Relaxed structures: P63/mmc BN(0001) on R-3c GaF3(0001)

8 cells of BN(0001) on 2 of GaF3(0001), with [11-20] along [11-20]; the film is strained by −3.5% and −3.5% in the plane and −1.9% along its normal. The learned potential PET-MAD placed the film on the substrate, for up to three pairs of terminations. DFT then relaxed up to 6 Å on each side of the interface, with the rest of the substrate held and the rest of the film rigid, and the same atoms of each slab alone.

The interface (48 B, 54 F, 18 Ga and 48 N atoms), relaxed in r2SCAN+rVV10:
168
Lattice="-2.4146 4.1822 0 -7.2437 -4.1822 0 0 0 53.76" pbc="T T F"
F -2.35 1.768 7.245
F -6.231 1.09 7.453
F -6.627 -2.893 7.837
Ga -5.06 -2.871 8.636
Ga -2.309 1.433 8.909
F -3.035 -0.051 9.688
F -7.895 -0.137 9.798
F -3.34 2.666 9.803
F -5.657 -1.535 9.885
F -5.805 1.536 9.905
F -0.857 1.457 9.985
Ga -4.891 2.735 10.933
Ga -7.169 -1.378 10.984
F -8.748 -1.25 12.049
F -1.539 -0.184 12.011
F -4.158 1.381 12.039
F -6.571 -2.794 12.075
F -3.959 -1.239 12.064
F -6.358 -0.098 12.073
Ga -2.424 4.17 13.145
Ga -4.825 0.012 13.167
F -5.487 -1.394 14.248
F -8.122 0.128 14.248
F -3.293 0.128 14.248
F -5.708 1.266 14.248
F -0.879 1.266 14.248
F -3.072 2.788 14.248
Ga -4.829 -2.788 15.346
Ga -2.415 1.394 15.346
F -6.365 -2.66 16.445
F -3.95 -1.522 16.445
F -6.586 0 16.445
F -1.757 0 16.445
F -3.951 1.522 16.445
F -1.536 2.66 16.445
Ga -7.244 -1.394 17.544
Ga -2.415 -1.394 17.544
F -7.901 -2.788 18.643
F -5.708 -1.266 18.643
F -8.122 -0.128 18.643
F -3.293 -0.128 18.643
F -5.487 1.394 18.643
F -3.293 2.916 18.643
Ga -4.829 0 19.742
Ga 0 0 19.742
F -6.365 -2.916 20.841
F -4.172 -1.394 20.841
F -6.365 0.128 20.841
F -1.536 0.128 20.841
F -3.951 1.266 20.841
F -1.757 2.788 20.841
Ga -4.825 -2.785 21.946
Ga -2.418 1.392 21.915
F -7.872 -0.006 23.036
F -3.118 0.02 23.015
F -0.87 1.504 22.968
F -3.294 2.665 22.982
F -5.727 -1.562 23.072
F -5.715 1.586 23.07
Ga -7.305 -1.446 24.125
Ga -2.36 -1.311 24.112
F -8.866 -1.304 25.135
F -1.49 -0.02 25.078
F -6.386 -0.119 25.185
F -4.14 1.454 25.237
F -6.691 -2.713 25.339
F -3.874 -1.28 25.322
Ga -4.854 0.036 26.137
Ga -9.583 -0.084 26.4
F -8.084 0.183 27.273
F -3.553 3.349 27.4
F -4.795 0.06 27.829
N -0.778 1.34 29.863
B -6.801 -2.136 30.028
N -9.225 -0.748 29.958
B -8.006 -0.043 30.047
B -0.783 -0.056 30.063
B -1.989 2.035 30.055
N -5.59 -2.827 30.169
N -6.794 -0.739 30.157
N -1.97 -0.739 30.404
N -3.179 1.348 30.371
B -4.404 -2.145 30.512
B -5.61 -0.055 30.505
B -3.184 -0.048 30.521
B -4.39 2.045 30.52
N -4.401 -0.75 30.673
N -5.608 1.341 30.656
B -7.867 -2.733 33.342
B -9.075 -0.641 33.339
N -6.651 -2.03 33.405
N -0.634 0.049 33.365
N -7.858 0.061 33.404
N -1.842 2.14 33.36
B -5.448 -2.73 33.572
B -6.655 -0.639 33.572
B -3.034 1.452 33.649
B -1.827 -0.639 33.65
N -3.031 0.06 33.809
N -4.238 2.151 33.808
N -4.26 -2.044 33.872
B -4.248 -0.643 33.882
N -5.467 0.047 33.872
B -5.455 1.448 33.882
N -7.908 -2.756 36.973
N -5.493 -2.756 36.973
B -6.701 -2.058 36.974
B -4.286 -2.058 36.974
N -9.115 -0.664 36.973
N -6.701 -0.664 36.973
N -4.286 -0.665 36.973
N -1.871 -0.664 36.973
B -7.908 0.033 36.974
B -5.494 0.033 36.974
B -3.079 0.033 36.974
B -0.665 0.033 36.974
N -5.493 1.427 36.973
N -3.079 1.427 36.973
B -4.286 2.124 36.974
B -1.872 2.124 36.974
B -7.911 -2.753 40.145
B -5.496 -2.753 40.145
N -6.703 -2.057 40.145
N -4.289 -2.057 40.145
B -9.118 -0.663 40.145
B -6.703 -0.663 40.145
B -4.289 -0.662 40.145
B -1.874 -0.662 40.145
N -7.911 0.034 40.145
N -5.496 0.034 40.145
N -3.082 0.034 40.145
N -0.667 0.034 40.145
B -5.496 1.429 40.145
B -3.082 1.429 40.145
N -4.289 2.125 40.145
N -1.874 2.125 40.145
N -7.901 -2.762 43.391
N -5.486 -2.762 43.391
B -6.694 -2.065 43.39
B -4.279 -2.065 43.39
N -9.108 -0.671 43.391
N -6.694 -0.671 43.391
N -4.279 -0.671 43.391
N -1.864 -0.671 43.391
B -7.901 0.026 43.39
B -5.487 0.026 43.39
B -3.072 0.026 43.39
B -0.657 0.026 43.39
N -5.486 1.42 43.391
N -3.072 1.42 43.391
B -4.279 2.118 43.39
B -1.865 2.117 43.39
B -7.906 -2.749 46.662
B -5.491 -2.749 46.662
N -6.699 -2.053 46.657
N -4.284 -2.053 46.657
B -9.113 -0.658 46.662
B -6.698 -0.658 46.662
B -4.284 -0.658 46.662
B -1.869 -0.658 46.662
N -7.906 0.038 46.657
N -5.491 0.039 46.657
N -3.077 0.039 46.657
N -0.662 0.038 46.657
B -5.491 1.433 46.662
B -3.076 1.433 46.662
N -4.284 2.13 46.657
N -1.869 2.13 46.657

The strained slab of P63/mmc BN(0001) alone (48 B and 48 N atoms), relaxed in r2SCAN+rVV10:
96
Lattice="-2.4146 4.1822 0 -7.2437 -4.1822 0 0 0 30.24" pbc="T T F"
N -5.921 -3.02 6.798
B -7.145 -2.333 6.764
N -7.129 -0.929 6.798
B -8.352 -0.241 6.764
N -1.124 1.144 6.816
N -2.331 3.235 6.816
B -1.118 -0.247 7.011
B -2.325 1.844 7.011
B -4.742 -2.34 7.17
B -5.95 -0.249 7.17
N -4.748 -0.949 7.367
N -2.303 -0.931 7.36
B -3.525 -0.243 7.408
N -5.955 1.142 7.367
N -3.51 1.16 7.36
B -4.733 1.848 7.408
B -7.927 -2.763 10.18
N -6.708 -2.06 10.215
B -9.134 -0.671 10.18
N -7.915 0.032 10.215
N -0.695 0.019 10.216
N -1.902 2.11 10.216
B -5.505 -2.759 10.388
B -6.713 -0.668 10.388
B -1.886 -0.669 10.517
B -3.093 1.422 10.517
N -4.319 -2.073 10.703
B -4.307 -0.673 10.733
N -5.526 0.017 10.703
N -3.089 0.031 10.681
B -5.515 1.418 10.733
N -4.296 2.121 10.681
N -7.93 -2.765 13.812
N -5.516 -2.765 13.812
B -6.723 -2.067 13.813
B -4.309 -2.067 13.813
N -9.137 -0.674 13.812
N -6.723 -0.674 13.812
N -4.308 -0.674 13.812
N -1.894 -0.674 13.812
B -7.93 0.024 13.813
B -5.516 0.024 13.813
B -3.101 0.024 13.813
B -0.687 0.024 13.813
N -5.516 1.417 13.812
N -3.101 1.417 13.812
B -4.309 2.115 13.813
B -1.894 2.115 13.813
B -7.933 -2.763 16.984
B -5.518 -2.763 16.984
N -6.726 -2.066 16.984
N -4.311 -2.066 16.984
B -9.14 -0.672 16.984
B -6.725 -0.672 16.984
B -4.311 -0.672 16.984
B -1.896 -0.672 16.984
N -7.933 0.025 16.984
N -5.518 0.025 16.984
N -3.104 0.025 16.984
N -0.689 0.025 16.984
B -5.518 1.42 16.984
B -3.104 1.419 16.984
N -4.311 2.116 16.984
N -1.897 2.116 16.984
N -7.923 -2.771 20.229
N -5.508 -2.771 20.229
B -6.716 -2.074 20.229
B -4.301 -2.074 20.229
N -9.13 -0.68 20.229
N -6.716 -0.68 20.229
N -4.301 -0.68 20.229
N -1.887 -0.68 20.229
B -7.923 0.017 20.229
B -5.509 0.017 20.229
B -3.094 0.017 20.229
B -0.679 0.017 20.229
N -5.508 1.411 20.229
N -3.094 1.411 20.229
B -4.301 2.108 20.229
B -1.887 2.108 20.229
B -7.928 -2.758 23.501
B -5.513 -2.758 23.501
N -6.721 -2.062 23.496
N -4.306 -2.062 23.496
B -9.135 -0.667 23.501
B -6.721 -0.667 23.501
B -4.306 -0.667 23.501
B -1.891 -0.667 23.501
N -7.928 0.029 23.496
N -5.513 0.029 23.496
N -3.099 0.029 23.496
N -0.684 0.029 23.496
B -5.513 1.424 23.501
B -3.099 1.424 23.501
N -4.306 2.12 23.496
N -1.892 2.12 23.496

The interface (48 B, 54 F, 18 Ga and 48 N atoms), relaxed in r2SCAN+rVV10:
168
Lattice="-2.4146 4.1822 0 -7.2437 -4.1822 0 0 0 56" pbc="T T F"
F -2.761 1.756 7.535
Ga -2.942 1.624 9.237
F -4.866 1.696 9.697
F -6.285 -0.956 9.778
F -3.13 -0.043 9.984
F -1.159 1.669 9.976
F -3.103 3.182 10.241
Ga -7.276 -1.469 11.095
Ga -2.387 -1.306 11.133
F -6.594 -2.882 12.096
F -3.976 -1.255 12.127
F -8.738 -1.246 12.24
F -6.412 -0.147 12.236
F -4.171 1.428 12.202
F -1.612 -0.072 12.339
Ga -4.849 0.008 13.265
Ga -0.009 0.009 13.327
F -5.455 -1.404 14.374
F -8.13 0.139 14.398
F -3.324 0.142 14.389
F -5.721 1.26 14.387
F -0.863 1.294 14.41
F -3.064 2.785 14.396
Ga -4.829 -2.788 15.495
Ga -2.415 1.394 15.495
F -6.365 -2.66 16.594
F -3.95 -1.522 16.594
F -6.586 0 16.594
F -1.757 0 16.594
F -3.951 1.522 16.594
F -1.536 2.66 16.594
Ga -7.244 -1.394 17.693
Ga -2.415 -1.394 17.693
F -7.901 -2.788 18.792
F -5.708 -1.266 18.792
F -8.122 -0.128 18.792
F -3.293 -0.128 18.792
F -5.487 1.394 18.792
F -3.293 2.916 18.792
Ga -4.829 0 19.891
Ga 0 0 19.891
F -6.365 -2.916 20.99
F -4.172 -1.394 20.99
F -6.365 0.128 20.99
F -1.536 0.128 20.99
F -3.951 1.266 20.99
F -1.757 2.788 20.99
Ga -4.829 -2.788 22.088
Ga -2.415 1.394 22.088
F -8.114 -2.64 23.169
F -5.702 -1.538 23.188
F -7.87 -0.006 23.196
F -3.11 0.011 23.171
F -5.727 1.557 23.198
F -3.311 2.66 23.152
Ga -7.217 -1.408 24.295
Ga -2.428 -1.353 24.255
F -1.516 -0.023 25.223
F -8.798 -1.307 25.337
F -4.177 1.404 25.278
F -6.538 -2.815 25.413
F -6.286 -0.203 25.373
F -3.875 -1.268 25.523
Ga -2.462 4.15 26.416
Ga -4.717 0.102 26.488
F -3.571 2.819 27.296
F -3.125 0.361 27.486
F -7.925 -2.948 27.616
F -8.604 -0.606 27.812
F -5.75 0.318 27.852
Ga -2.28 1.895 28.256
F -2.525 1.777 29.941
B -5.408 -2.331 31.795
N -5.387 -0.925 31.775
B -6.616 -0.241 31.804
N -6.595 1.165 31.773
N -6.628 -3.035 31.964
N -7.831 -0.944 31.982
B -4.197 -0.236 32.117
B -5.402 1.853 32.114
B -7.823 -2.332 32.211
B -9.03 -0.242 32.196
N -2.99 -0.934 32.294
N -4.206 1.151 32.342
B -1.781 -0.237 32.524
B -2.99 1.851 32.536
N -1.76 1.168 32.602
N -2.97 3.257 32.559
N -5.957 -2.562 35.346
B -5.946 -1.161 35.289
N -4.726 -0.458 35.273
B -7.153 0.93 35.288
N -5.933 1.634 35.271
B -3.519 -1.154 35.426
N -7.164 -0.47 35.352
B -4.726 0.936 35.426
B -7.143 -3.246 35.682
B -8.35 -1.155 35.683
N -2.331 -0.468 35.738
N -3.538 1.623 35.741
B -2.32 0.932 35.82
B -3.528 3.023 35.818
N -2.309 3.727 35.849
N -1.101 1.636 35.856
N -7.203 -3.278 38.928
B -5.996 -2.581 38.928
N -8.411 -1.187 38.928
N -5.996 -1.187 38.928
N -3.582 -1.187 38.928
B -7.204 -0.49 38.928
B -4.789 -0.49 38.928
B -2.375 -0.49 38.928
N -7.203 0.904 38.928
N -4.789 0.904 38.928
N -2.374 0.904 38.928
B -5.996 1.601 38.928
B -3.582 1.601 38.928
B -1.167 1.601 38.928
N -3.582 2.995 38.928
B -2.375 3.692 38.928
B -7.206 -3.276 42.1
N -5.999 -2.579 42.099
B -8.413 -1.185 42.1
B -5.999 -1.185 42.1
B -3.584 -1.185 42.1
N -7.206 -0.488 42.099
N -4.792 -0.488 42.099
N -2.377 -0.488 42.099
B -7.206 0.906 42.1
B -4.791 0.906 42.1
B -2.377 0.906 42.1
N -5.999 1.603 42.099
N -3.584 1.603 42.099
N -1.17 1.603 42.099
B -3.584 2.997 42.1
N -2.377 3.694 42.099
N -7.196 -3.285 45.345
B -5.989 -2.587 45.345
N -8.404 -1.194 45.345
N -5.989 -1.194 45.345
N -3.574 -1.194 45.345
B -7.196 -0.496 45.345
B -4.782 -0.496 45.345
B -2.367 -0.496 45.345
N -7.196 0.897 45.345
N -4.782 0.897 45.345
N -2.367 0.897 45.345
B -5.989 1.595 45.345
B -3.575 1.595 45.345
B -1.16 1.595 45.345
N -3.574 2.989 45.345
B -2.367 3.686 45.345
B -7.201 -3.272 48.617
N -5.994 -2.575 48.612
B -8.408 -1.181 48.617
B -5.994 -1.181 48.617
B -3.579 -1.181 48.617
N -7.201 -0.484 48.612
N -4.787 -0.484 48.612
N -2.372 -0.484 48.612
B -7.201 0.91 48.617
B -4.787 0.91 48.617
B -2.372 0.91 48.617
N -5.994 1.607 48.612
N -3.579 1.607 48.612
N -1.165 1.607 48.612
B -3.579 3.001 48.617
N -2.372 3.698 48.612
